Relaxed structures: GaN/In0.375Al0.5625Ga0.0625N on GaN(10−10)

Each layer is strained to the substrate's lattice, and an alloy is one quasirandom cell.

Bulk In0.375Al0.5625Ga0.0625N, strained in its (10-10) plane (9 Al, 1 Ga, 6 In and 16 N atoms), relaxed in r2SCAN+rVV10:
32
Lattice="10.362 0 0 0 6.364 0 0 -3.182 5.7779" pbc="T T T"
N 0.491 1.588 0.803
N 0.49 4.777 0.803
Al 9.025 1.586 0.94
Al 9.025 4.778 0.94
Al 3.906 1.588 0.965
Al 3.906 4.776 0.965
N 5.817 1.554 1.056
N 5.817 4.809 1.056
N 3.362 0 1.796
N 3.369 3.182 1.791
In 1.251 0 1.911
Al 6.497 0 1.918
N 8.438 0 1.926
In 1.249 3.182 1.903
Ga 6.501 3.181 1.921
N 8.498 3.182 1.933
N 5.904 0 3.658
N 5.871 3.182 3.701
Al 9.111 0 3.838
Al 9.125 3.182 3.845
In 3.806 0 3.865
In 3.779 3.182 3.866
N 0.644 0 3.958
N 0.657 3.182 3.958
In 6.535 -1.588 4.839
N 8.644 -1.591 4.806
In 6.535 1.588 4.84
N 8.644 1.592 4.806
Al 1.187 -1.589 4.868
Al 1.187 1.589 4.868
N 3.079 -1.586 5.051
N 3.079 1.586 5.051

A superlattice of the two layers (18 Al, 34 Ga, 12 In and 64 N atoms), relaxed in r2SCAN:
128
Lattice="10.362 0 0 0 6.364 0 0 0 22.5784" pbc="T T T"
N 0.656 1.591 0.898
Ga 9.088 1.591 0.864
N 0.656 4.773 0.898
Ga 9.088 4.773 0.864
Ga 3.814 1.592 0.976
N 5.768 1.593 1.024
Ga 3.814 4.772 0.976
N 5.768 4.771 1.024
Ga 1.272 0 1.838
N 8.402 0 1.786
Ga 1.272 3.182 1.839
N 8.402 3.182 1.786
N 3.215 0 1.902
Ga 6.442 0 1.903
N 3.214 3.182 1.905
Ga 6.442 3.182 1.908
N 0.628 0 3.67
Ga 3.865 0 3.725
N 5.82 0 3.735
Ga 9.042 0 3.66
N 0.628 3.182 3.671
Ga 3.864 3.182 3.726
N 5.82 3.182 3.737
Ga 9.042 3.182 3.661
Ga 1.27 1.591 4.595
N 3.224 1.591 4.636
Ga 6.462 1.591 4.644
N 8.413 1.591 4.6
Ga 1.27 4.773 4.595
N 3.224 4.773 4.636
Ga 6.462 4.773 4.644
N 8.413 4.773 4.6
N 0.639 1.592 6.428
N 0.639 4.773 6.428
Ga 3.871 1.591 6.47
N 5.826 1.592 6.474
Ga 9.052 1.591 6.458
Ga 3.871 4.773 6.47
N 5.826 4.772 6.474
Ga 9.052 4.773 6.458
Ga 1.278 0 7.345
Ga 1.279 3.182 7.347
N 3.232 0 7.382
Ga 6.467 0 7.387
N 8.42 0 7.396
N 3.233 3.182 7.384
Ga 6.467 3.182 7.393
N 8.419 3.182 7.398
N 0.649 0 9.169
Ga 3.868 0 9.22
N 5.823 0 9.214
N 0.65 3.182 9.171
Ga 3.867 3.182 9.224
N 5.824 3.182 9.226
Ga 9.057 0 9.256
Ga 9.058 3.182 9.258
Ga 1.282 1.59 10.091
Ga 6.47 1.587 10.132
Ga 1.282 4.774 10.091
Ga 6.47 4.778 10.132
N 3.255 1.59 10.167
N 8.41 1.591 10.208
N 3.255 4.774 10.167
N 8.41 4.773 10.208
N 0.464 1.587 11.826
N 0.464 4.777 11.826
Al 3.963 1.587 11.925
Al 3.963 4.777 11.925
N 5.87 1.552 11.985
Al 8.985 1.587 12.025
N 5.87 4.812 11.985
Al 8.985 4.777 12.025
N 3.372 0 12.742
N 3.378 3.182 12.735
In 1.252 0 12.921
Al 6.512 0 12.889
In 1.248 3.182 12.912
Ga 6.512 3.182 12.883
N 8.448 0 13.004
N 8.506 3.182 13.01
N 5.9 0 14.629
N 5.871 3.182 14.669
In 3.805 0 14.83
In 3.782 3.182 14.83
Al 9.125 0 14.87
Al 9.136 3.182 14.877
N 0.661 0 14.976
N 0.672 3.182 14.976
In 6.54 1.588 15.814
N 8.652 1.591 15.826
In 6.54 4.776 15.813
N 8.652 4.773 15.826
Al 1.206 1.589 15.881
Al 1.207 4.775 15.881
N 3.099 1.586 16.031
N 3.099 4.777 16.031
N 0.512 1.594 17.599
N 0.512 4.77 17.599
Al 3.926 1.594 17.724
Al 9.041 1.595 17.716
Al 3.926 4.77 17.724
Al 9.041 4.769 17.716
N 5.836 1.627 17.821
N 5.836 4.737 17.821
N 3.39 0 18.555
N 3.382 3.182 18.558
In 1.272 0 18.703
Ga 6.516 0 18.693
N 8.514 0 18.695
In 1.273 3.182 18.709
Al 6.516 3.182 18.684
N 8.456 3.182 18.687
N 5.938 3.182 20.433
N 5.906 0 20.488
In 3.816 0 20.631
Al 9.139 0 20.577
In 3.842 3.182 20.626
Al 9.125 3.182 20.568
N 0.662 0 20.767
N 0.65 3.182 20.764
N 8.668 1.591 21.502
N 8.668 4.773 21.502
In 6.556 1.599 21.635
In 6.556 4.765 21.635
Al 1.2 1.594 21.669
Al 1.2 4.77 21.669
N 3.073 1.598 21.776
N 3.073 4.767 21.776
